Relaxed structures: P-3m1 PtSe2(0001) on I4/mmm Gd2BiO2(101)

14 cells of PtSe2(0001) on 6 of Gd2BiO2(101), with [11-20] along [1-1-1]; the film is strained by +0.3% and −3.3% in the plane and +2.5% along its normal. The learned potential PET-MAD placed the film on the substrate, for up to three pairs of terminations. DFT then relaxed up to 6 Å on each side of the interface, with the rest of the substrate held and the rest of the film rigid, and the same atoms of each slab alone.

The interface (24 Bi, 48 Gd, 48 O, 42 Pt and 84 Se atoms), relaxed in r2SCAN+rVV10:
246
Lattice="1.941 7.029 0 -21.3515 7.029 0 0 0 43.2" pbc="T T F"
Bi -11.652 3.99 7.065
Bi -7.77 3.99 7.065
Bi -3.888 3.99 7.065
Bi -0.006 3.99 7.065
Bi -17.475 11.019 7.065
Bi -13.593 11.019 7.065
O -0.004 0.405 7.208
O -17.473 7.434 7.208
O -13.591 7.434 7.208
O -9.709 7.434 7.208
O -5.827 7.434 7.208
O -1.945 7.434 7.208
Gd -1.947 1.353 7.484
Gd -19.417 8.382 7.484
Gd -15.535 8.382 7.484
Gd -11.652 8.382 7.484
Gd -7.77 8.382 7.484
Gd -3.888 8.382 7.484
Gd -17.473 5.974 8.833
Gd -13.591 5.974 8.833
Gd -9.709 5.974 8.833
Gd -5.827 5.974 8.833
Gd -1.945 5.974 8.833
Gd -19.414 13.003 8.833
O -19.414 7.033 9.165
O -15.532 7.033 9.165
O -11.65 7.033 9.165
O -7.767 7.033 9.165
O -3.885 7.033 9.165
O -0.003 7.033 9.165
Bi -7.76 3.176 10.06
Bi -3.878 3.176 10.06
Bi 0.004 3.176 10.06
Bi -17.465 10.205 10.06
Bi -13.583 10.205 10.06
Bi -9.701 10.205 10.06
O -17.471 6.472 11.017
O -13.589 6.472 11.017
O -9.707 6.472 11.017
O -5.825 6.472 11.017
O -1.942 6.472 11.017
O -19.412 13.501 11.017
Gd -19.414 7.528 11.34
Gd -15.532 7.528 11.34
Gd -11.65 7.528 11.34
Gd -7.768 7.528 11.34
Gd -3.886 7.528 11.34
Gd -0.003 7.528 11.34
Gd -13.587 4.843 12.537
Gd -9.705 4.843 12.537
Gd -5.823 4.843 12.537
Gd -1.941 4.843 12.537
Gd -19.41 11.872 12.537
Gd -15.528 11.872 12.537
O -15.528 5.927 12.849
O -11.646 5.927 12.849
O -7.764 5.927 12.849
O -3.882 5.927 12.849
O 0 5.927 12.849
O -17.469 12.956 12.849
Bi -3.882 2.144 13.782
Bi 0 2.144 13.782
Bi -17.469 9.173 13.782
Bi -13.587 9.173 13.782
Bi -9.705 9.173 13.782
Bi -5.823 9.173 13.782
O -13.587 5.391 14.715
O -9.705 5.391 14.715
O -5.823 5.391 14.715
O -1.941 5.391 14.715
O -19.41 12.419 14.715
O -15.528 12.419 14.715
Gd -19.41 6.474 15.026
Gd -15.528 6.474 15.026
Gd -11.646 6.474 15.026
Gd -7.764 6.474 15.026
Gd -3.882 6.474 15.026
Gd 0 6.474 15.026
Gd -9.699 3.703 16.208
Gd -5.816 3.705 16.224
Gd -1.942 3.707 16.23
Gd -19.418 10.733 16.203
Gd -15.535 10.723 16.22
Gd -11.644 10.721 16.213
O -0.004 4.796 16.546
O -17.466 11.819 16.547
O -11.648 4.774 16.561
O -7.759 4.789 16.564
O -3.88 4.795 16.564
O -13.589 11.8 16.561
Bi -0.022 0.993 17.825
Bi -13.61 7.95 17.845
Bi -9.758 7.95 17.816
Bi -17.423 7.977 17.844
Bi -5.8 7.972 17.795
Bi -1.925 8.014 17.812
O -9.7 4.263 18.411
O -5.81 4.272 18.43
O -1.931 4.31 18.423
O -19.421 11.347 18.374
O -15.543 11.288 18.431
O -11.648 11.266 18.429
Gd -15.532 5.28 18.714
Gd -11.65 5.286 18.723
Gd -7.757 5.314 18.724
Gd -3.875 5.34 18.718
Gd 0.003 5.384 18.688
Gd -17.477 12.388 18.687
Gd -7.747 9.72 19.91
Gd -19.429 9.807 19.92
Gd -5.797 2.728 19.976
Gd -1.898 2.81 20.027
Gd -11.636 9.709 19.965
Gd -15.575 9.769 20.007
O -17.52 10.811 20.235
O -7.753 3.692 20.25
O -3.859 3.743 20.285
O 0.033 3.837 20.281
O -13.603 10.675 20.263
O -9.691 10.693 20.27
Se -2.777 1.308 22.598
Se -1.849 4.88 22.612
Se -4.506 7.409 22.631
Se -20.441 9.267 22.746
Se -19.483 12.86 22.703
Se -5.542 3.896 22.752
Se -8.117 6.382 22.784
Se -11.71 5.408 22.937
Se -17.826 6.844 22.915
Se -10.749 8.904 22.919
Se -7.197 9.899 22.88
Se -14.296 7.902 22.971
Se -16.776 10.311 22.959
Se -13.288 11.441 23.046
Pt -4.893 1.838 23.994
Pt -1.274 2.823 23.958
Pt -3.9 5.347 23.975
Pt -0.271 6.314 23.958
Pt -7.535 4.345 24.138
Pt -6.561 7.851 24.113
Pt -18.994 10.832 24.11
Pt -10.156 6.859 24.237
Pt -19.962 7.301 24.153
Pt -12.771 9.38 24.344
Pt -9.199 10.383 24.256
Pt -15.381 11.86 24.345
Pt -13.734 5.87 24.368
Pt -16.355 8.333 24.351
Se -0.753 0.794 25.339
Se -3.341 3.317 25.293
Se 0.219 4.307 25.318
Se -2.353 6.813 25.277
Se -6.935 2.287 25.42
Se -5.941 5.814 25.392
Se -9.574 4.83 25.537
Se -8.583 8.323 25.537
Se -18.506 8.827 25.536
Se -17.551 12.316 25.529
Se -15.823 6.312 25.697
Se -12.17 7.347 25.651
Se -14.843 9.83 25.682
Se -11.227 10.855 25.65
Se -2.736 1.214 28.335
Se -5.37 3.725 28.335
Se -1.765 4.729 28.335
Se -11.609 5.231 28.335
Se -8.004 6.235 28.335
Se -17.848 6.737 28.335
Se -4.399 7.239 28.335
Se -14.243 7.741 28.335
Se -10.638 8.745 28.335
Se -20.482 9.247 28.335
Se -7.034 9.749 28.335
Se -16.878 10.252 28.335
Se -13.273 11.256 28.335
Se -19.512 12.762 28.335
Pt -4.811 1.693 29.672
Pt -1.206 2.697 29.672
Pt -7.445 4.203 29.672
Pt -3.84 5.208 29.672
Pt -13.684 5.71 29.672
Pt -0.235 6.212 29.672
Pt -10.079 6.714 29.672
Pt -19.923 7.216 29.672
Pt -6.474 7.718 29.672
Pt -16.318 8.22 29.672
Pt -12.713 9.224 29.672
Pt -9.108 10.228 29.672
Pt -18.952 10.73 29.672
Pt -15.347 11.735 29.672
Se -0.647 0.666 31.008
Se -3.282 3.177 31.008
Se 0.323 4.181 31.008
Se -9.521 4.683 31.008
Se -5.916 5.687 31.008
Se -15.76 6.189 31.008
Se -2.311 6.691 31.008
Se -12.155 7.193 31.008
Se -8.55 8.197 31.008
Se -18.394 8.699 31.008
Se -4.946 9.201 31.008
Se -14.789 9.704 31.008
Se -11.185 10.708 31.008
Se -17.424 12.214 31.008
Se -2.714 1.092 33.755
Se -5.348 3.603 33.755
Se -1.744 4.607 33.755
Se -11.587 5.109 33.755
Se -7.983 6.113 33.755
Se -17.826 6.615 33.755
Se -4.378 7.117 33.755
Se -14.222 7.619 33.755
Se -10.617 8.623 33.755
Se -20.461 9.125 33.755
Se -7.012 9.627 33.755
Se -16.856 10.13 33.755
Se -13.251 11.134 33.755
Se -19.49 12.64 33.755
Pt -1.183 2.573 35.079
Pt -7.422 4.079 35.079
Pt -3.817 5.083 35.079
Pt -13.661 5.585 35.079
Pt -0.212 6.087 35.079
Pt -10.056 6.589 35.079
Pt -19.9 7.091 35.079
Pt -6.452 7.593 35.079
Pt -16.295 8.095 35.079
Pt -2.847 8.598 35.079
Pt -12.691 9.1 35.079
Pt -9.086 10.104 35.079
Pt -18.93 10.606 35.079
Pt -15.325 11.61 35.079
Se -0.624 0.54 36.423
Se -3.258 3.051 36.423
Se 0.347 4.055 36.423
Se -9.497 4.557 36.423
Se -5.892 5.561 36.423
Se -15.736 6.063 36.423
Se -2.288 6.565 36.423
Se -12.131 7.067 36.423
Se -8.527 8.071 36.423
Se -18.371 8.573 36.423
Se -4.922 9.076 36.423
Se -14.766 9.578 36.423
Se -11.161 10.582 36.423
Se -17.4 12.088 36.423

The strained slab of P-3m1 PtSe2(0001) alone (42 Pt and 84 Se atoms), relaxed in r2SCAN+rVV10:
126
Lattice="1.941 7.029 0 -21.3515 7.029 0 0 0 26.88" pbc="T T F"
Se -2.78 1.357 6.657
Se -5.414 3.866 6.657
Se -1.81 4.871 6.656
Se -11.653 5.373 6.657
Se -8.049 6.377 6.657
Se -17.892 6.879 6.656
Se -4.444 7.381 6.657
Se -14.288 7.883 6.657
Se -10.683 8.887 6.657
Se -20.527 9.389 6.656
Se -7.078 9.892 6.656
Se -16.922 10.394 6.657
Se -13.317 11.398 6.656
Se -19.557 12.904 6.657
Pt -4.855 1.833 7.993
Pt -1.25 2.839 7.993
Pt -7.489 4.344 7.993
Pt -3.885 5.349 7.993
Pt -13.729 5.85 7.993
Pt -0.28 6.353 7.993
Pt -10.123 6.855 7.993
Pt -19.967 7.357 7.993
Pt -6.519 7.859 7.993
Pt -16.363 8.361 7.993
Pt -12.758 9.366 7.993
Pt -9.153 10.369 7.993
Pt -18.998 10.871 7.993
Pt -15.392 11.875 7.993
Se -0.69 0.804 9.311
Se -6.929 2.31 9.312
Se -3.324 3.314 9.311
Se 0.28 4.319 9.312
Se -9.564 4.821 9.311
Se -5.959 5.825 9.311
Se -15.802 6.327 9.312
Se -2.354 6.829 9.312
Se -12.198 7.331 9.311
Se -8.593 8.335 9.312
Se -18.437 8.838 9.312
Se -14.832 9.841 9.312
Se -11.227 10.845 9.312
Se -17.466 12.351 9.311
Se -2.745 1.222 12.098
Se -5.379 3.733 12.098
Se -1.774 4.737 12.098
Se -11.618 5.239 12.098
Se -8.014 6.243 12.098
Se -17.857 6.745 12.098
Se -4.409 7.247 12.098
Se -14.253 7.749 12.098
Se -10.648 8.754 12.098
Se -20.492 9.255 12.098
Se -7.043 9.758 12.098
Se -16.887 10.26 12.098
Se -13.282 11.264 12.098
Se -19.521 12.77 12.098
Pt -4.82 1.701 13.435
Pt -1.215 2.705 13.435
Pt -7.454 4.212 13.435
Pt -3.849 5.216 13.435
Pt -13.693 5.718 13.435
Pt -0.244 6.22 13.435
Pt -10.088 6.722 13.435
Pt -19.932 7.224 13.435
Pt -6.483 7.726 13.435
Pt -16.327 8.228 13.435
Pt -12.723 9.232 13.435
Pt -9.118 10.236 13.435
Pt -18.962 10.738 13.435
Pt -15.357 11.743 13.435
Se -0.657 0.674 14.771
Se -3.291 3.185 14.771
Se 0.314 4.189 14.771
Se -9.53 4.691 14.771
Se -5.925 5.695 14.771
Se -15.769 6.197 14.771
Se -2.321 6.699 14.771
Se -12.164 7.201 14.771
Se -8.56 8.205 14.771
Se -18.404 8.707 14.771
Se -4.955 9.21 14.771
Se -14.799 9.712 14.771
Se -11.194 10.716 14.771
Se -17.433 12.222 14.771
Se -2.723 1.1 17.519
Se -5.358 3.611 17.519
Se -1.753 4.615 17.519
Se -11.597 5.117 17.519
Se -7.992 6.121 17.519
Se -17.836 6.623 17.519
Se -4.387 7.125 17.519
Se -14.231 7.627 17.519
Se -10.626 8.631 17.519
Se -20.47 9.133 17.519
Se -7.021 9.636 17.519
Se -16.865 10.138 17.519
Se -13.261 11.142 17.519
Se -19.5 12.648 17.519
Pt -1.192 2.581 18.842
Pt -7.431 4.087 18.842
Pt -3.827 5.091 18.842
Pt -13.67 5.593 18.842
Pt -0.222 6.095 18.842
Pt -10.066 6.597 18.842
Pt -19.909 7.099 18.842
Pt -6.461 7.601 18.842
Pt -16.305 8.104 18.842
Pt -2.856 8.606 18.842
Pt -12.7 9.108 18.842
Pt -9.095 10.112 18.842
Pt -18.939 10.614 18.842
Pt -15.334 11.618 18.842
Se -0.633 0.548 20.187
Se -3.267 3.059 20.187
Se 0.337 4.063 20.187
Se -9.507 4.565 20.187
Se -5.902 5.569 20.187
Se -15.746 6.071 20.187
Se -2.297 6.573 20.187
Se -12.141 7.075 20.187
Se -8.536 8.08 20.187
Se -18.38 8.582 20.187
Se -4.931 9.084 20.187
Se -14.775 9.586 20.187
Se -11.17 10.59 20.187
Se -17.409 12.096 20.187

The interface (24 Bi, 48 Gd, 48 O, 42 Pt and 84 Se atoms), relaxed in r2SCAN+rVV10:
246
Lattice="1.941 7.029 0 -21.3515 7.029 0 0 0 43.2" pbc="T T F"
O -0.004 0.632 6.784
O -17.473 7.662 6.784
O -13.591 7.662 6.784
O -9.709 7.662 6.784
O -5.827 7.662 6.784
O -1.945 7.662 6.784
Gd -1.945 1.556 7.233
Gd -19.415 8.585 7.233
Gd -15.532 8.585 7.233
Gd -11.65 8.585 7.233
Gd -7.768 8.585 7.233
Gd -3.886 8.585 7.233
Gd -17.472 6.052 8.407
Gd -13.59 6.052 8.407
Gd -9.708 6.052 8.407
Gd -5.826 6.052 8.407
Gd -1.944 6.052 8.407
Gd -19.413 13.081 8.407
O -19.414 7.066 8.681
O -15.532 7.066 8.681
O -11.65 7.066 8.681
O -7.768 7.066 8.681
O -3.886 7.066 8.681
O -0.004 7.066 8.681
Bi -7.78 3.372 9.293
Bi -3.898 3.372 9.293
Bi -0.016 3.372 9.293
Bi -17.485 10.401 9.293
Bi -13.603 10.401 9.293
Bi -9.721 10.401 9.293
O -17.471 6.543 10.521
O -13.589 6.543 10.521
O -9.707 6.543 10.521
O -5.825 6.543 10.521
O -1.943 6.543 10.521
O -19.412 13.572 10.521
Gd -19.413 7.593 10.923
Gd -15.531 7.593 10.923
Gd -11.649 7.593 10.923
Gd -7.767 7.593 10.923
Gd -3.885 7.593 10.923
Gd -0.003 7.593 10.923
Gd -13.587 4.843 12.033
Gd -9.705 4.843 12.033
Gd -5.823 4.843 12.033
Gd -1.941 4.843 12.033
Gd -19.41 11.872 12.033
Gd -15.528 11.872 12.033
O -15.528 5.927 12.345
O -11.646 5.927 12.345
O -7.764 5.927 12.345
O -3.882 5.927 12.345
O 0 5.927 12.345
O -17.469 12.956 12.345
Bi -3.882 2.144 13.277
Bi 0 2.144 13.277
Bi -17.469 9.173 13.277
Bi -13.587 9.173 13.277
Bi -9.705 9.173 13.277
Bi -5.823 9.173 13.277
O -13.587 5.391 14.21
O -9.705 5.391 14.21
O -5.823 5.391 14.21
O -1.941 5.391 14.21
O -19.41 12.419 14.21
O -15.528 12.419 14.21
Gd -19.41 6.474 14.522
Gd -15.528 6.474 14.522
Gd -11.646 6.474 14.522
Gd -7.764 6.474 14.522
Gd -3.882 6.474 14.522
Gd 0 6.474 14.522
Gd -9.705 3.799 15.838
Gd -5.823 3.797 15.839
Gd -1.942 3.782 15.847
Gd -19.402 10.819 15.813
Gd -15.527 10.832 15.848
Gd -11.653 10.826 15.878
O -11.651 4.877 16.1
O -7.762 4.881 16.094
O -3.879 4.875 16.087
O -0.004 4.867 16.067
O -17.465 11.917 16.09
O -13.585 11.917 16.114
Bi -9.643 8.204 16.949
Bi -2.001 8.198 16.94
Bi 0.058 1.184 16.974
Bi -17.466 8.21 17.013
Bi -13.627 8.189 16.957
Bi -5.841 8.209 17.012
O -9.691 4.345 18.034
O -5.817 4.374 18.023
O -19.409 11.397 17.979
O -15.547 11.407 18.03
O -1.934 4.335 18.054
O -11.649 11.358 18.111
Gd 0.005 5.483 18.24
Gd -15.536 5.507 18.298
Gd -11.635 5.462 18.288
Gd -7.763 5.515 18.273
Gd -3.868 5.512 18.257
Gd -17.49 12.554 18.271
Gd -19.414 10.175 19.845
Gd -5.806 3.266 19.949
Gd -15.575 10.257 19.938
Bi -0.218 0.539 20.026
Gd -9.671 3.219 19.962
O -7.745 4.224 20.047
O 0.071 4.214 20.033
O -3.879 4.258 20.047
Bi -13.406 7.607 20.025
Bi -9.804 7.595 19.996
Bi -5.787 7.55 20.049
Bi -1.868 7.587 20.003
O -17.525 11.219 20.015
Gd -1.916 3.366 20.099
O -11.59 4.213 20.105
Bi -17.45 7.525 20.068
O -13.659 11.256 20.075
Gd -11.655 10.412 20.167
Se -1.465 5.014 22.843
Se -2.403 1.565 22.872
Se -5.118 4.009 22.945
Se -4.094 7.549 22.922
Se -20.062 9.544 22.908
Se -19.104 13.044 22.887
Se -8.709 3.029 23.033
Se -7.706 6.547 23.009
Se -11.276 5.559 23.141
Se -17.421 7.005 23.09
Se -10.336 9.093 23.139
Se -16.412 10.501 23.057
Se -13.861 8.032 23.216
Se -12.82 11.537 23.171
Pt -0.845 3.01 24.222
Pt -3.505 5.497 24.223
Pt 0.128 6.512 24.168
Pt -4.484 1.99 24.262
Pt -7.125 4.506 24.337
Pt -19.561 7.506 24.291
Pt -6.149 8.01 24.332
Pt -18.576 11.025 24.288
Pt -9.736 7.026 24.447
Pt -14.966 12.011 24.447
Pt -15.957 8.506 24.488
Pt -8.769 10.545 24.469
Pt -13.307 6.005 24.551
Pt -12.347 9.527 24.567
Se -0.33 0.956 25.535
Se 0.691 4.518 25.534
Se -1.954 6.964 25.521
Se -6.53 2.45 25.641
Se -2.907 3.467 25.559
Se -5.547 5.974 25.611
Se -9.14 4.996 25.737
Se -8.173 8.488 25.746
Se -18.1 9.001 25.693
Se -17.098 12.526 25.656
Se -15.431 6.476 25.823
Se -14.454 10 25.845
Se -11.777 7.485 25.856
Se -10.795 11.001 25.868
Se -2.317 1.379 28.535
Se -8.556 2.885 28.535
Se -4.951 3.889 28.535
Se -1.346 4.893 28.535
Se -11.19 5.395 28.535
Se -7.585 6.399 28.535
Se -17.429 6.901 28.535
Se -3.981 7.404 28.535
Se -13.824 7.905 28.535
Se -10.22 8.91 28.535
Se -20.064 9.412 28.535
Se -16.459 10.416 28.535
Se -12.854 11.42 28.535
Se -19.093 12.926 28.535
Pt -4.392 1.857 29.872
Pt -0.787 2.861 29.872
Pt -7.026 4.368 29.872
Pt -3.421 5.372 29.872
Pt -13.265 5.874 29.872
Pt 0.184 6.376 29.872
Pt -9.66 6.878 29.872
Pt -19.504 7.38 29.872
Pt -6.055 7.882 29.872
Pt -15.899 8.384 29.872
Pt -12.294 9.388 29.872
Pt -8.69 10.393 29.872
Pt -18.533 10.895 29.872
Pt -14.929 11.899 29.872
Se -0.229 0.831 31.208
Se -6.468 2.337 31.208
Se -2.863 3.341 31.208
Se 0.742 4.345 31.208
Se -9.102 4.847 31.208
Se -5.497 5.851 31.208
Se -15.341 6.353 31.208
Se -1.892 6.855 31.208
Se -11.736 7.357 31.208
Se -8.131 8.362 31.208
Se -17.975 8.864 31.208
Se -14.37 9.868 31.208
Se -10.766 10.872 31.208
Se -17.005 12.378 31.208
Se -2.295 1.256 33.956
Se -4.929 3.767 33.956
Se -1.325 4.771 33.956
Se -11.169 5.273 33.956
Se -7.564 6.277 33.956
Se -17.408 6.779 33.956
Se -3.959 7.281 33.956
Se -13.803 7.783 33.956
Se -10.198 8.788 33.956
Se -20.042 9.29 33.956
Se -6.593 9.792 33.956
Se -16.437 10.294 33.956
Se -12.832 11.298 33.956
Se -19.071 12.804 33.956
Pt -4.369 1.733 35.279
Pt -0.764 2.737 35.279
Pt -7.003 4.243 35.279
Pt -3.398 5.247 35.279
Pt -13.242 5.75 35.279
Pt 0.206 6.252 35.279
Pt -9.637 6.754 35.279
Pt -19.481 7.256 35.279
Pt -6.033 7.758 35.279
Pt -15.876 8.26 35.279
Pt -12.272 9.264 35.279
Pt -8.667 10.268 35.279
Pt -18.511 10.77 35.279
Pt -14.906 11.774 35.279
Se -0.205 0.705 36.623
Se -6.444 2.211 36.623
Se -2.839 3.215 36.623
Se 0.766 4.219 36.623
Se -9.078 4.721 36.623
Se -5.474 5.725 36.623
Se -15.317 6.228 36.623
Se -1.869 6.729 36.623
Se -11.713 7.232 36.623
Se -8.108 8.236 36.623
Se -17.952 8.738 36.623
Se -14.347 9.742 36.623
Se -10.742 10.746 36.623
Se -16.981 12.252 36.623
